Relaxed structures: Fm-3m SrO(100) on P4/mbm RbAlF4(001)

2 cells of SrO(100) on 1 of RbAlF4(001), with [010] along [100]; the film is strained by −1.4% and −1.4% in the plane and +1.0% along its normal. The learned potential PET-MAD placed the film on the substrate, for up to three pairs of terminations. DFT then relaxed up to 6 Å on each side of the interface, with the rest of the substrate held and the rest of the film rigid, and the same atoms of each slab alone.

The interface (6 Al, 24 F, 14 O, 6 Rb and 14 Sr atoms), relaxed in r2SCAN+rVV10:
64
Lattice="5.0745 0 0 0 5.0745 0 0 0 50.4" pbc="T T F"
Rb 5.069 2.533 7.317
F 2.532 2.54 8.115
F 5.064 5.07 8.115
F 1.499 1.03 9.884
F 4.051 1.52 9.88
Al 2.531 2.537 9.884
F 1.009 3.552 9.883
F 3.562 4.043 9.894
Al 5.068 5.074 9.884
F 5.071 0.003 11.646
F 2.53 2.534 11.646
Rb 2.537 0 13.033
Rb 0 2.537 13.033
F 0 0 14.387
F 2.537 2.537 14.387
Al 0 0 16.149
F 1.515 1.022 16.149
F 4.053 1.515 16.149
Al 2.537 2.537 16.149
F 1.022 3.559 16.149
F 3.559 4.053 16.149
F 0 0 17.912
F 2.537 2.537 17.912
Rb 2.537 0 19.266
Rb 0 2.537 19.266
F 5.071 0.004 20.624
F 2.545 2.529 20.624
F 1.511 1.024 22.371
F 4.032 1.491 22.39
Al 2.538 2.534 22.389
F 1.042 3.575 22.366
F 3.566 4.043 22.371
Al 0.001 5.071 22.389
F 2.529 2.539 24.156
F 0.007 5.061 24.156
Rb 2.545 0.002 24.836
Sr 2.553 2.518 27.585
Sr 0.015 5.054 27.585
O 2.553 5.055 27.639
O 0.016 2.516 27.681
O 2.553 2.517 30.125
O 0.016 5.054 30.125
Sr 0.016 2.517 30.158
Sr 2.553 5.054 30.158
O 0.016 2.516 32.744
Sr 2.553 2.516 32.744
Sr 0.016 5.054 32.744
O 2.553 5.054 32.744
Sr 0.016 2.516 35.344
O 2.553 2.516 35.344
O 0.016 5.054 35.344
Sr 2.553 5.054 35.344
O 0.016 2.516 37.944
Sr 2.553 2.516 37.944
Sr 0.016 5.054 37.944
O 2.553 5.054 37.944
Sr 0.016 2.516 40.544
O 2.551 2.515 40.54
O 0.014 5.052 40.54
Sr 2.553 5.053 40.544
O 0.014 2.51 43.041
O 2.551 5.047 43.041
Sr 2.552 2.514 43.119
Sr 0.015 5.051 43.119

The strained slab of Fm-3m SrO(100) alone (14 O and 14 Sr atoms), relaxed in r2SCAN+rVV10:
28
Lattice="5.0745 0 0 0 5.0745 0 0 0 28.8" pbc="T T F"
Sr 2.562 2.514 6.644
Sr 0.025 5.052 6.644
O 0.025 2.513 6.707
O 2.562 5.051 6.707
Sr 0.025 2.515 9.212
O 2.562 2.515 9.185
O 0.025 5.052 9.185
Sr 2.562 5.053 9.212
O 0.026 2.516 11.8
Sr 2.563 2.516 11.8
Sr 0.026 5.053 11.8
O 2.563 5.053 11.8
Sr 0.026 2.516 14.4
O 2.563 2.516 14.4
O 0.026 5.053 14.4
Sr 2.563 5.053 14.4
O 0.026 2.516 17
Sr 2.563 2.516 17
Sr 0.026 5.053 17
O 2.563 5.053 17
Sr 0.026 2.516 19.599
O 2.562 2.515 19.595
O 0.024 5.052 19.595
Sr 2.563 5.053 19.599
O 0.025 2.509 22.097
O 2.562 5.047 22.097
Sr 2.562 2.513 22.174
Sr 0.025 5.051 22.174
